Relaxed surfaces of VMn7Zn2Ga2Co4 (P-42m)

Miller indices refer to the conventional cell with roughly a = 5.8 Å, c = 5.8 Å. A slab's termination, or an adsorbate's site, needn't be the most stable one. Unless it was free, the lattice is the bulk crystal's, which may come from another functional.

A (001) slab (8 Co, 4 Ga, 14 Mn, 2 V and 4 Zn atoms, net moment 7.7 μB), relaxed in r2SCAN with the first 16 atoms held:
32
Lattice="5.8673 0 0 0 5.8673 0 0 0 24.9192" pbc="T T F"
V 0 0 10.235
Ga 2.934 0 10.235
Ga 0 2.934 10.235
Mn 2.934 2.934 10.235
Co 1.469 1.469 11.71
Mn 4.397 1.471 11.73
Mn 1.471 4.397 11.73
Co 4.398 4.398 11.71
Zn 0 0 13.19
Mn 2.934 0 13.19
Mn 0 2.934 13.19
Zn 2.934 2.934 13.19
Mn 1.471 1.471 14.649
Mn 4.397 4.397 14.649
Co 4.398 1.469 14.67
Co 1.469 4.398 14.67
Mn 2.934 0 7.186
Mn 0 2.934 7.186
Zn 0 0 7.305
Zn 2.934 2.934 7.286
Mn 1.467 1.467 8.743
Co 4.39 1.477 8.706
Co 1.477 4.39 8.706
Mn 4.401 4.401 8.743
V 0 0 16.14
Ga 2.934 0 16.184
Ga 0 2.934 16.184
Mn 2.934 2.934 16.209
Co 1.44 1.44 17.583
Co 4.427 4.427 17.583
Mn 4.406 1.461 17.878
Mn 1.461 4.406 17.878

A (101) slab (12 Co, 6 Ga, 21 Mn, 3 V and 6 Zn atoms, net moment 10.1 μB), relaxed in r2SCAN with the first 16 atoms held:
48
Lattice="5.8673 0 0 0 8.3275 0 0 0 24.9938" pbc="T T F"
Co 4.398 2.142 11.45
Mn 1.471 6.29 11.444
V 0 0.06 11.453
Ga 2.934 0.06 11.453
Mn 1.471 2.157 11.463
Mn 0 4.224 11.453
Zn 2.934 4.224 11.453
Co 4.398 6.305 11.457
Co 1.469 0.071 13.535
Zn 0 2.157 13.535
Mn 2.934 2.157 13.535
Co 1.469 4.242 13.535
Mn 4.397 4.229 13.52
Ga 0 6.32 13.535
Mn 2.934 6.32 13.535
Mn 4.397 0.084 13.55
Zn 2.963 0.031 7.248
Mn 1.466 2.115 7.188
Ga 2.963 4.195 7.202
Mn 1.464 6.271 7.23
Mn 5.821 0.025 7.259
Co 4.325 2.135 7.347
Co 4.322 6.253 7.347
V 5.802 4.2 7.361
Co 1.47 0.055 9.343
Mn 4.403 0.043 9.357
Ga 0.016 2.135 9.356
Mn 2.917 2.131 9.375
Co 1.482 4.206 9.361
Mn 4.403 4.222 9.396
Zn 0.012 6.295 9.36
Mn 2.922 6.298 9.379
Zn 2.949 0.087 15.635
Mn 5.858 0.088 15.611
Mn 1.472 2.154 15.595
Co 4.407 2.173 15.64
V 0 4.246 15.604
Ga 2.95 4.256 15.63
Co 4.403 6.332 15.618
Mn 1.471 6.351 15.623
Co 1.395 0.115 17.652
Mn 2.885 2.177 17.71
Co 1.416 4.259 17.653
Zn 0.014 6.345 17.703
Mn 2.91 6.36 17.707
Mn 4.411 0.108 17.78
Ga 0.048 2.196 17.763
Mn 4.4 4.271 17.811

A (110) slab (12 Co, 6 Ga, 21 Mn, 3 V and 6 Zn atoms, net moment 10.4 μB), relaxed in r2SCAN with the first 16 atoms held:
48
Lattice="5.9095 0 0 0 8.2976 0 0 0 24.9373" pbc="T T F"
Co 1.475 0 11.43
Mn 4.415 0 11.429
Ga 0 2.074 11.434
Mn 2.955 2.074 11.434
Co 1.475 4.149 11.438
Mn 4.415 4.149 11.439
Ga 0 6.223 11.434
Mn 2.955 6.223 11.434
V 0 0 13.508
Zn 2.955 0 13.508
Mn 1.495 2.08 13.508
Co 4.435 2.078 13.508
Mn 0 4.149 13.508
Zn 2.955 4.149 13.508
Mn 1.495 6.218 13.508
Co 4.435 6.22 13.508
Mn 4.444 0 7.214
Ga 0.038 2.087 7.229
Mn 4.413 4.149 7.21
Ga 0.038 6.211 7.229
Co 1.388 0 7.333
Mn 2.897 2.064 7.277
Co 1.418 4.149 7.327
Mn 2.897 6.234 7.277
Zn 2.964 0 9.341
Co 4.444 2.067 9.34
Co 4.444 6.23 9.34
Mn 5.903 0 9.373
Mn 1.49 2.068 9.369
Zn 2.964 4.149 9.351
V 5.909 4.149 9.374
Mn 1.49 6.23 9.369
Co 1.478 0 15.629
Mn 4.421 0 15.589
Ga 0.02 2.079 15.602
Mn 2.94 2.071 15.585
Co 1.483 4.149 15.576
Mn 4.419 4.149 15.558
Ga 0.02 6.219 15.602
Mn 2.94 6.226 15.585
Co 4.371 2.076 17.6
V 5.856 4.149 17.556
Co 4.371 6.222 17.6
Zn 3.004 0 17.731
Mn 5.867 0 17.711
Zn 2.982 4.149 17.684
Mn 1.5 2.087 17.764
Mn 1.5 6.211 17.764

A (100) slab (8 Co, 4 Ga, 14 Mn, 2 V and 4 Zn atoms, net moment 8.5 μB), relaxed in r2SCAN with the first 16 atoms held:
32
Lattice="5.8673 0 0 0 5.9095 0 0 0 24.8315" pbc="T T F"
Co 1.469 1.475 10.22
Mn 4.397 1.495 10.221
Mn 1.471 4.415 10.221
Co 4.398 4.435 10.22
Ga 0 0 11.684
Mn 2.934 0 11.684
Mn 0 2.955 11.684
Zn 2.934 2.955 11.684
Mn 1.471 1.495 13.147
Co 4.398 1.475 13.148
Co 1.469 4.435 13.148
Mn 4.397 4.415 13.147
V 0 0 14.618
Ga 2.934 0 14.618
Zn 0 2.955 14.618
Mn 2.934 2.955 14.618
Mn 1.433 1.491 7.041
Mn 4.434 4.419 7.041
Co 4.416 1.444 7.297
Co 1.451 4.466 7.297
Ga 2.934 0 8.711
Zn 0 2.955 8.705
Mn 2.934 2.955 8.693
V 0 0 8.764
Co 1.471 1.472 16.14
Mn 4.402 1.485 16.084
Mn 1.465 4.425 16.084
Co 4.397 4.437 16.14
Ga 0 0 17.507
Zn 2.934 2.955 17.506
Mn 2.934 0 17.635
Mn 0 2.955 17.618

A (102) slab (16 Co, 8 Ga, 28 Mn, 4 V and 8 Zn atoms, net moment 16 μB), relaxed in r2SCAN with the first 28 atoms held:
64
Lattice="5.8673 0 0 0 13.1386 0 0 0 25.1474" pbc="T T F"
Mn 0 1.367 10.596
Zn 2.934 1.367 10.596
Ga 0 7.936 10.596
Mn 2.934 7.936 10.596
Mn 1.471 3.33 11.242
Co 4.398 3.34 11.259
Co 1.469 9.907 11.255
Mn 4.397 9.915 11.273
V 0 5.316 11.916
Ga 2.934 5.316 11.916
Zn 0 11.885 11.916
Mn 2.934 11.885 11.916
Co 1.469 0.725 12.577
Mn 4.397 0.717 12.558
Mn 1.471 7.302 12.589
Co 4.398 7.292 12.572
Ga 0 2.696 13.235
Mn 2.934 2.696 13.235
Mn 0 9.265 13.235
Zn 2.934 9.265 13.235
Co 1.469 4.667 13.894
Mn 4.397 4.675 13.912
Mn 1.471 11.229 13.881
Co 4.398 11.239 13.898
V 0 0.076 14.555
Ga 2.934 0.076 14.555
Zn 0 6.645 14.555
Mn 2.934 6.645 14.555
Mn 4.553 10.731 7.135
Co 1.442 11.054 7.416
Mn 0.003 6.412 7.945
Mn 3.022 12.984 7.921
Ga 5.842 12.995 7.897
Zn 2.87 6.547 8.065
Mn 1.369 8.597 8.426
Mn 4.407 1.945 8.496
Co 1.428 1.852 8.596
Co 4.378 8.508 8.576
Zn 0.036 3.955 9.231
Mn 2.931 3.962 9.183
Ga 2.967 10.511 9.282
V 5.833 10.557 9.343
Co 1.45 5.923 9.948
Mn 4.418 5.934 9.95
Mn 1.488 12.526 9.948
Co 4.407 12.53 9.975
Mn 1.48 2.074 15.211
Co 4.365 2.103 15.206
Co 1.482 8.633 15.176
Mn 4.418 8.641 15.185
Ga 0.028 10.634 15.857
Mn 2.886 10.587 15.853
Mn 0.001 4.048 15.984
Zn 2.973 4.057 15.95
Co 4.362 6.164 16.539
Mn 1.476 6.08 16.647
Co 1.448 12.614 16.58
Mn 4.302 12.533 16.722
Zn 5.786 1.453 17.081
V 0.04 8.174 17.118
Mn 2.93 1.569 17.227
Ga 2.929 8.146 17.273
Co 4.37 10.083 17.737
Mn 1.578 10.382 18.033

A (201) slab (16 Co, 8 Ga, 28 Mn, 4 V and 8 Zn atoms, net moment 15.5 μB), relaxed in r2SCAN with the first 26 atoms held:
64
Lattice="5.8673 0 0 0 13.1953 0 0 0 25.0707" pbc="T T F"
Mn 4.397 5.978 10.576
Mn 1.471 12.579 10.569
Co 4.398 12.561 10.561
Ga 0 3.989 11.222
Mn 2.934 3.989 11.222
V 0 10.586 11.222
Ga 2.934 10.586 11.222
Co 1.469 2.017 11.877
Mn 4.397 1.999 11.867
Mn 1.471 8.594 11.874
Co 4.398 8.612 11.882
Zn 0 0.038 12.535
Mn 2.934 0.038 12.535
Mn 0 6.635 12.535
Zn 2.934 6.635 12.535
Mn 1.471 4.677 13.197
Co 4.398 4.659 13.189
Co 1.469 11.254 13.193
Mn 4.397 11.272 13.203
V 0 2.684 13.849
Ga 2.934 2.684 13.849
Ga 0 9.282 13.849
Mn 2.934 9.282 13.849
Mn 1.471 0.691 14.502
Co 4.398 0.71 14.51
Mn 4.397 7.292 14.495
Mn 2.925 2.789 7.287
Zn 5.822 2.758 7.376
Mn 4.376 0.692 7.823
Mn 1.559 7.632 7.833
Co 1.395 0.744 7.952
Co 4.366 7.369 8.036
Ga 2.944 5.378 8.496
Ga 0.033 11.894 8.535
V 0.024 5.393 8.578
Mn 2.88 11.929 8.561
Mn 4.353 9.834 9.078
Mn 1.481 3.389 9.247
Co 4.372 3.424 9.239
Co 1.417 9.929 9.26
Zn 2.943 1.368 9.885
Mn 5.853 1.385 9.899
Zn 0.021 7.933 9.927
Mn 2.905 7.925 9.957
Co 1.475 5.945 10.59
Co 1.478 7.318 14.531
Mn 5.847 11.942 15.086
Zn 0.022 5.314 15.182
Mn 2.918 5.292 15.173
Zn 2.955 11.927 15.15
Co 1.472 3.235 15.842
Mn 4.428 3.31 15.81
Co 4.346 9.934 15.816
Mn 1.414 10.02 15.977
V 5.784 7.938 16.443
Ga 0.014 1.311 16.564
Mn 3 1.287 16.581
Ga 2.966 7.996 16.57
Co 1.439 12.515 17.001
Co 4.334 5.953 17.108
Mn 1.438 6.013 17.238
Mn 4.546 12.155 17.216
Zn 2.896 3.957 17.7
Mn 0 3.919 17.77

A (111) slab (16 Co, 8 Ga, 28 Mn, 4 V and 8 Zn atoms, net moment 13.4 μB), relaxed in r2SCAN with the first 24 atoms held:
64
Lattice="8.2976 0 0 4.1488 7.2205 0 0 0 27.3077" pbc="T T F"
Zn 4.149 2.487 11.539
Zn 8.298 2.487 11.539
Ga 6.223 6.097 11.539
Ga 10.372 6.097 11.539
Co 4.149 0.086 12.383
Co 8.298 0.082 12.389
Co 6.22 3.699 12.389
Co 10.376 3.699 12.389
Mn 2.074 1.295 13.237
Mn 6.223 1.295 13.237
Mn 4.149 4.906 13.237
V 8.298 4.906 13.237
Mn 4.149 2.493 14.071
Mn 8.298 2.487 14.08
Mn 6.218 6.129 14.096
Mn 10.377 6.129 14.096
Zn 4.149 0.103 14.934
Zn 8.298 0.103 14.934
Ga 6.223 3.714 14.934
Ga 10.372 3.714 14.934
Co 2.071 1.315 15.785
Co 6.227 1.315 15.785
Co 4.149 4.923 15.779
Co 8.298 4.919 15.785
Mn 0 0 7.335
Mn 4.149 0.015 7.336
Mn 6.214 3.694 7.33
Mn 10.381 3.694 7.33
Ga 2.062 1.257 8.199
Ga 6.235 1.257 8.199
Zn 4.149 4.861 8.215
Zn 8.298 4.857 8.195
Co 4.149 2.449 8.94
Co 8.298 2.469 8.915
Co 6.235 6.078 8.92
Co 10.36 6.078 8.92
Mn 4.149 0.071 9.847
Mn 6.216 3.673 9.843
Mn 10.379 3.673 9.843
V 8.298 0.068 9.858
Mn 2.079 1.289 10.732
Mn 6.218 1.289 10.732
Mn 4.149 4.875 10.72
Mn 8.298 4.878 10.708
Mn 8.298 2.532 16.514
V 4.149 2.525 16.646
Mn 6.224 6.129 16.608
Mn 10.371 6.129 16.608
Mn 4.149 0.099 17.448
Mn 8.298 0.151 17.502
Mn 6.265 3.737 17.527
Mn 10.331 3.737 17.527
Ga 2.139 1.339 18.501
Ga 6.159 1.339 18.501
Zn 4.149 4.951 18.499
Zn 8.298 4.965 18.542
Co 8.298 2.459 18.957
Co 6.217 6.17 19.071
Co 10.378 6.17 19.071
Co 4.149 2.591 19.165
V 8.298 0.337 19.842
Mn 4.149 0.141 19.991
Mn 6.385 3.684 20.052
Mn 10.211 3.684 20.052

A (210) slab (16 Co, 8 Ga, 28 Mn, 4 V and 8 Zn atoms, net moment 16.2 μB), relaxed in r2SCAN with the first 28 atoms held:
64
Lattice="5.9095 0 0 0 13.1197 0 0 0 25.0624" pbc="T T F"
Mn 0 1.312 10.565
Zn 2.955 1.312 10.565
Ga 0 7.872 10.565
Mn 2.955 7.872 10.565
Mn 1.495 3.275 11.219
Co 4.435 3.276 11.22
Co 1.475 9.839 11.224
Mn 4.415 9.838 11.226
V 0 5.248 11.877
Zn 2.955 5.248 11.877
Ga 0 11.808 11.877
Mn 2.955 11.808 11.877
Co 1.475 0.657 12.529
Mn 4.415 0.658 12.528
Mn 1.495 7.221 12.535
Co 4.435 7.219 12.534
Ga 0 2.624 13.189
Mn 2.955 2.624 13.189
Mn 0 9.184 13.189
Zn 2.955 9.184 13.189
Co 1.475 4.591 13.848
Mn 4.415 4.59 13.85
Mn 1.495 11.147 13.843
Co 4.435 11.148 13.844
V 0 0 14.501
Zn 2.955 0 14.501
Ga 0 6.56 14.501
Mn 2.955 6.56 14.501
Mn 4.569 10.726 7.178
Co 1.431 11.027 7.408
Mn 0.006 6.389 7.924
Mn 2.997 12.966 7.878
Ga 5.898 12.978 7.862
Zn 2.896 6.53 8.057
Mn 1.385 8.575 8.397
Mn 4.429 1.91 8.48
Co 1.425 1.838 8.587
Co 4.428 8.468 8.558
Ga 0.041 3.91 9.203
Mn 2.939 3.913 9.183
Zn 2.979 10.452 9.255
V 5.882 10.499 9.337
Co 1.453 5.862 9.913
Mn 4.439 5.875 9.925
Mn 1.512 12.461 9.903
Co 4.438 12.473 9.93
Mn 1.497 1.982 15.129
Co 1.478 8.543 15.102
Co 4.42 2.012 15.182
Mn 4.435 8.562 15.152
Mn 2.895 10.493 15.8
Ga 0.037 10.551 15.804
Mn 0.018 3.938 15.934
Zn 2.989 3.968 15.867
Co 4.415 6.062 16.473
Co 1.431 12.538 16.495
Mn 1.508 5.987 16.608
Mn 4.321 12.448 16.623
Ga 5.858 1.337 17.068
V 0.073 8.105 17.053
Mn 2.904 1.467 17.166
Zn 2.918 8.08 17.178
Co 4.421 10.017 17.69
Mn 1.597 10.282 17.984

A (211) slab (20 Co, 10 Ga, 35 Mn, 5 V and 10 Zn atoms, net moment 18.6 μB), relaxed in r2SCAN with the first 32 atoms held:
80
Lattice="8.3275 0 0 -0.0597 10.1867 0 0 0 25.3615" pbc="T T F"
Co 0.011 2.524 10.884
Co 4.182 2.524 10.884
Ga 0 5.069 10.881
Zn 4.164 5.069 10.881
Mn -0.025 7.626 10.87
Mn 4.159 7.601 10.887
Mn -0.03 10.162 10.881
V 4.134 10.162 10.881
Mn 2.097 0.831 12.078
Mn 6.291 0.815 12.089
Mn 2.097 3.367 12.081
Mn 6.261 3.367 12.081
Co 2.082 5.916 12.076
Co 6.246 5.91 12.081
Ga 2.067 8.461 12.081
Zn 6.231 8.461 12.081
Zn 0.03 1.665 13.28
Ga 4.194 1.665 13.28
Mn 0.025 4.198 13.285
Mn 4.169 4.222 13.268
V 0 6.759 13.28
Mn 4.164 6.759 13.28
Co -0.011 9.307 13.282
Co 4.145 9.307 13.282
Co 2.112 2.506 14.479
Co 6.275 2.512 14.474
Zn 2.097 5.057 14.479
Ga 6.261 5.057 14.479
Mn 2.097 7.598 14.487
Mn 6.231 7.614 14.476
Mn 2.067 10.15 14.479
Mn 6.231 10.15 14.479
Zn 6.222 4.838 7.286
Ga 2.09 4.865 7.271
Mn 2.023 7.384 7.313
Mn 6.244 7.379 7.314
Mn 6.241 10.046 7.285
Mn 2.004 10.071 7.297
Co 6.262 2.404 7.417
Co 2.082 2.456 7.417
Mn 0.02 0.885 8.419
Mn 4.174 0.9 8.356
Co -0.007 5.915 8.398
Co 4.139 5.944 8.392
Zn -0.035 8.494 8.429
Ga 4.135 8.503 8.448
V 0.01 3.412 8.459
Mn 4.165 3.428 8.475
Zn 2.102 1.615 9.725
Ga 6.26 1.636 9.739
Mn 2.077 4.162 9.742
Mn 6.252 4.197 9.714
Mn 2.067 6.7 9.697
Mn 6.23 6.726 9.692
Co 2.043 9.257 9.68
Co 6.223 9.284 9.682
Mn 0.023 3.415 15.622
V 4.186 3.385 15.609
Co 4.188 5.932 15.634
Co 0.005 5.966 15.649
Mn 4.224 0.824 15.678
Mn 0.041 0.873 15.657
Ga 0 8.486 15.673
Zn 4.163 8.465 15.658
Mn 2.101 4.193 16.945
Co 6.231 9.349 16.899
Co 2.105 9.354 16.903
Ga 2.154 1.64 17.009
Zn 6.279 1.657 16.996
Mn 6.273 4.195 16.969
Mn 2.118 6.755 16.975
Mn 6.244 6.771 17.003
V 0.024 0.184 17.863
Co 0.056 2.74 17.925
Co 4.222 2.8 17.941
Zn 0.026 5.265 17.982
Ga 4.177 5.303 18.005
Mn 4.252 0.238 18.082
Mn 4.164 7.891 18.137
Mn 0.046 7.849 18.179

A (112) slab (20 Co, 10 Ga, 35 Mn, 5 V and 10 Zn atoms, net moment 19.4 μB), relaxed in r2SCAN with the first 32 atoms held:
80
Lattice="8.2976 0 0 0 10.1869 0 0 0 25.3905" pbc="T T F"
Mn 0 0.867 10.879
Mn 4.149 0.876 10.873
V 0 3.428 10.89
Mn 4.149 3.428 10.89
Co 0 5.976 10.886
Co 4.149 5.97 10.89
Zn 0 8.522 10.89
Zn 4.149 8.522 10.89
Ga 2.074 1.739 12.094
Ga 6.223 1.739 12.094
Mn 2.08 4.295 12.108
Mn 6.218 4.295 12.108
Mn 2.074 6.832 12.094
Mn 6.223 6.832 12.094
Co 2.071 9.38 12.096
Co 6.227 9.38 12.096
Mn 0 0.049 13.297
V 4.149 0.049 13.297
Co 0 2.591 13.297
Co 4.149 2.597 13.293
Zn 0 5.142 13.297
Zn 4.149 5.142 13.297
Mn 0 7.683 13.28
Mn 4.149 7.675 13.286
Mn 2.069 0.916 14.515
Mn 6.228 0.916 14.515
Mn 2.074 3.453 14.5
Mn 6.223 3.453 14.5
Co 2.078 6.001 14.502
Co 6.22 6.001 14.502
Ga 2.074 8.546 14.5
Ga 6.223 8.546 14.5
Mn 2.078 0.618 7.299
Mn 6.22 0.618 7.299
Mn 2.088 3.3 7.27
Mn 6.21 3.3 7.27
Ga 2.069 8.282 7.264
Ga 6.229 8.282 7.264
Co 2.076 5.877 7.436
Co 6.221 5.877 7.436
Zn 0 1.748 8.436
Zn 4.149 1.73 8.416
Mn 0 4.323 8.361
Mn 4.149 4.309 8.399
Co 4.149 9.334 8.4
Co 0 9.355 8.384
Mn 0 6.864 8.489
V 4.149 6.85 8.46
Co 2.089 2.525 9.68
Co 6.209 2.525 9.68
Ga 2.076 5.066 9.74
Ga 6.222 5.066 9.74
Mn 2.091 7.628 9.749
Mn 6.207 7.628 9.749
Mn 2.071 10.15 9.69
Mn 6.227 10.15 9.69
Mn 4.149 6.901 15.635
Zn 0 1.786 15.673
Zn 4.149 1.795 15.697
Mn 0 4.324 15.675
Mn 4.149 4.344 15.683
V 0 6.876 15.654
Co 0 9.44 15.659
Co 4.149 9.44 15.676
Co 2.052 2.691 16.94
Co 6.245 2.691 16.94
Mn 2.072 0.094 17.011
Mn 6.225 0.094 17.011
Ga 2.059 5.173 17.013
Ga 6.239 5.173 17.013
Mn 2.083 7.715 16.998
Mn 6.215 7.715 16.998
V 4.149 3.719 17.923
Co 4.149 6.278 17.948
Co 0 6.304 17.974
Zn 0 8.821 18.017
Zn 4.149 8.801 18.04
Mn 0 1.226 18.148
Mn 0 3.757 18.097
Mn 4.149 1.212 18.179

A (100) slab (16 Co, 8 Ga, 28 Mn, 4 V and 8 Zn atoms, net moment 16.3 μB), relaxed in r2SCAN:
64
Lattice="5.8673 0 0 0 11.8191 0 0 0 26.2946" pbc="T T F"
Mn 2.903 0.07 7.226
Mn 0.014 2.792 7.256
Ga 5.831 11.806 7.336
Zn 2.969 2.923 7.401
Mn 1.41 7.432 8.42
Mn 4.516 4.674 8.533
Mn 4.344 10.067 8.533
Co 1.472 4.534 8.667
Co 1.419 10.294 8.686
Co 4.4 1.449 8.753
Mn 1.462 1.467 8.829
Co 4.426 7.381 8.786
Mn 2.956 3.069 10.152
Zn 5.837 3.06 10.165
Ga 2.907 5.965 10.192
Zn 0.031 8.832 10.218
Mn 2.859 8.789 10.192
Ga 2.962 11.694 10.165
V 5.865 11.746 10.197
V 0.049 5.995 10.253
Co 1.479 1.487 11.597
Mn 4.388 1.497 11.575
Mn 1.469 4.462 11.683
Co 4.407 4.525 11.68
Mn 4.383 7.425 11.746
Mn 1.474 10.284 11.7
Co 4.383 10.263 11.683
Co 1.475 7.392 11.783
Mn 2.942 0.005 13.08
Ga 5.861 0.017 13.073
Zn 2.947 2.96 13.062
Mn 5.864 2.957 13.079
Ga 0.006 5.926 13.221
Mn 2.925 5.914 13.215
Mn 0.003 8.867 13.215
Zn 2.921 8.87 13.233
Mn 1.484 1.516 14.549
Co 4.392 1.483 14.511
Co 1.484 4.354 14.612
Mn 4.393 4.374 14.595
Co 1.46 10.435 14.615
Mn 4.399 10.372 14.611
Mn 1.479 7.407 14.719
Co 4.389 7.397 14.698
V 5.818 0.086 16.042
Ga 2.96 0.055 16.103
Mn 3.008 2.88 16.102
Zn 5.836 2.922 16.077
V 0.003 5.836 16.098
Ga 2.905 5.784 16.13
Zn 0.03 8.969 16.13
Mn 2.911 8.978 16.143
Co 1.442 1.471 17.508
Co 1.467 7.359 17.542
Mn 4.405 7.377 17.466
Co 4.449 4.384 17.609
Co 4.395 10.444 17.627
Mn 1.523 4.158 17.761
Mn 1.351 10.583 17.762
Mn 4.457 1.523 17.875
Zn 2.899 8.833 18.893
Ga 0.037 5.897 18.958
Mn 5.853 8.701 19.039
Mn 2.964 5.98 19.069

A (001) slab (16 Co, 8 Ga, 28 Mn, 4 V and 8 Zn atoms, net moment 15.5 μB), relaxed in r2SCAN:
64
Lattice="5.8673 0 0 0 11.7346 0 0 0 26.3791" pbc="T T F"
Mn 5.863 8.908 7.262
Mn 2.947 11.648 7.26
Zn 2.952 8.822 7.402
Zn 5.793 11.709 7.398
Mn 1.458 4.406 8.419
Mn 4.333 1.775 8.531
Mn 4.47 7.072 8.542
Co 1.463 1.578 8.669
Co 1.453 7.217 8.684
Co 4.389 10.246 8.797
Mn 1.45 10.279 8.831
Co 4.432 4.415 8.866
Ga 2.965 0.12 10.177
V 5.863 0.108 10.191
Ga 0.054 2.991 10.249
Mn 2.863 3.031 10.221
Ga 2.897 5.801 10.231
Mn 2.943 8.676 10.182
Ga 5.837 8.671 10.196
V 0.046 5.784 10.274
Co 1.468 10.253 11.61
Mn 4.399 10.263 11.609
Mn 1.483 1.51 11.739
Co 4.384 1.562 11.704
Co 4.398 7.244 11.715
Mn 1.471 7.284 11.739
Co 1.47 4.4 11.818
Mn 4.391 4.386 11.807
Zn 2.948 8.807 13.1
Mn 5.862 8.797 13.119
Mn 2.946 11.726 13.106
Zn 5.858 11.724 13.105
Mn 0.005 2.93 13.26
Zn 2.919 2.939 13.279
Zn 0.009 5.857 13.274
Mn 2.922 5.858 13.273
Mn 4.396 1.416 14.641
Mn 4.384 7.378 14.64
Mn 1.476 10.253 14.572
Co 4.397 10.267 14.561
Co 1.469 1.376 14.664
Co 1.483 7.429 14.675
Mn 1.468 4.395 14.77
Co 4.399 4.386 14.769
Ga 5.813 8.858 16.13
Ga 2.97 11.668 16.149
V 5.821 11.651 16.105
Ga 0.031 2.804 16.183
Mn 2.924 2.809 16.197
V 0.004 5.975 16.188
Ga 2.902 5.988 16.202
Mn 3.005 8.898 16.158
Mn 4.417 4.411 17.548
Co 1.435 10.282 17.513
Co 1.478 4.378 17.582
Co 4.414 1.35 17.695
Co 4.404 7.446 17.71
Mn 1.398 1.204 17.837
Mn 1.534 7.642 17.848
Mn 4.409 10.274 17.961
Zn 2.915 2.955 18.977
Zn 0.074 5.842 18.982
Mn 0.004 3.041 19.117
Mn 2.921 5.781 19.119
